Relaxed surfaces of Na2SbBiO6 (R3)

Miller indices refer to the conventional cell with roughly a = 5.5 Å, c = 15.9 Å. A slab's termination, or an adsorbate's site, needn't be the most stable one. Unless it was free, the lattice is the bulk crystal's, which may come from another functional.

A (0001) slab (3 Bi, 6 Na, 18 O and 3 Sb atoms), relaxed in r2SCAN with the first 12 atoms held:
30
Lattice="5.4544 0 0 -2.7272 4.7236 0 0 0 29.8178" pbc="T T F"
Na 0 0 11.825
Na 0 3.149 12.701
O 1.681 0.248 13.732
O 4.399 1.332 13.732
O 2.102 3.144 13.732
Sb 2.727 1.575 14.774
Bi 0 0 15.03
O 3.635 0.269 16.032
O 1.142 1.442 16.032
O 3.404 3.013 16.032
Na 0 3.149 17.117
Na 2.727 1.575 17.992
Na 0 0 7.671
O -1.01 1.833 8.445
O 1.645 2.932 8.445
O -0.635 4.682 8.445
Sb 0 3.149 9.53
Bi 2.727 1.575 9.659
O 0.931 1.833 10.74
O -1.605 3 10.74
O 0.674 4.614 10.74
O -0.646 1.543 19.073
O 1.714 3.393 19.073
O -1.068 4.512 19.073
Sb 0 0 20.168
Bi 0 3.149 20.302
O 0.653 1.477 21.373
O -1.774 3.42 21.373
O 1.121 4.55 21.373
Na 2.727 1.575 22.166

A (0001) slab (2 Bi, 4 Na, 12 O and 2 Sb atoms), relaxed in r2SCAN with the first 6 atoms held:
20
Lattice="5.4544 0 0 -2.7272 4.7236 0 0 0 24.5266" pbc="T T F"
Na 2.727 4.721 6.43
O -1.02 1.831 7.203
O 1.65 2.922 7.202
O -0.63 4.69 7.201
Sb 0 3.149 8.27
Bi 2.727 1.574 8.439
O 0.925 1.838 9.497
O -1.599 3.004 9.497
O 0.677 4.606 9.494
Na 0 0.002 10.566
Na 0.001 3.151 11.462
O 1.714 0.249 12.533
O 4.387 1.364 12.533
O 2.083 3.12 12.533
Sb 2.728 1.578 13.63
Bi 0.001 0.004 13.762
O 3.683 0.278 14.836
O 1.125 1.402 14.836
O 3.381 3.056 14.832
Na 0.002 3.154 15.626

A (0001) slab with H added as an adsorbate (2 Bi, 1 H, 4 Na, 12 O and 2 Sb atoms), relaxed in r2SCAN with the first 6 atoms held:
21
Lattice="5.4544 0 0 -2.7272 4.7236 0 0 0 24.5266" pbc="T T F"
Na 2.727 4.721 6.43
O -1.02 1.831 7.203
O 1.65 2.922 7.202
O -0.63 4.69 7.201
Sb 0 3.149 8.27
Bi 2.727 1.574 8.439
O 0.924 1.834 9.495
O -1.597 3.004 9.501
O 0.68 4.603 9.493
Na 0.001 0.01 10.573
Na 0.002 3.094 11.44
O 4.42 1.278 12.493
O 1.726 0.182 12.561
O 2.015 2.968 12.575
Sb 2.801 1.463 13.554
Bi 2.709 4.556 13.814
O 3.548 0.148 14.86
O 3.435 2.834 14.865
O 1.252 1.378 15.099
Na -0.029 3.039 15.646
H 1.856 1.01 15.761

A (0001) slab with H added as an adsorbate (2 Bi, 1 H, 4 Na, 12 O and 2 Sb atoms), relaxed in r2SCAN with the first 6 atoms held:
21
Lattice="5.4544 0 0 -2.7272 4.7236 0 0 0 24.5266" pbc="T T F"
Na 0.001 3.152 6.43
O 3.669 0.275 7.233
O 1.13 1.411 7.233
O 3.388 3.041 7.237
Bi 0 0.001 8.281
Sb 2.727 1.575 8.459
O 1.704 0.247 9.538
O 4.393 1.358 9.532
O 2.09 3.121 9.541
Na -0.001 3.147 10.642
Na 0.042 0.002 11.44
O 0.8 4.545 12.512
O 0.74 1.739 12.695
O -1.521 3.186 12.664
Bi 2.71 1.603 13.506
Sb 0.094 3.249 13.807
O 1.71 2.965 14.882
O -0.491 4.719 14.945
O -0.928 1.993 15.114
Na 0.076 0.073 15.392
H -1.25 2.532 15.846
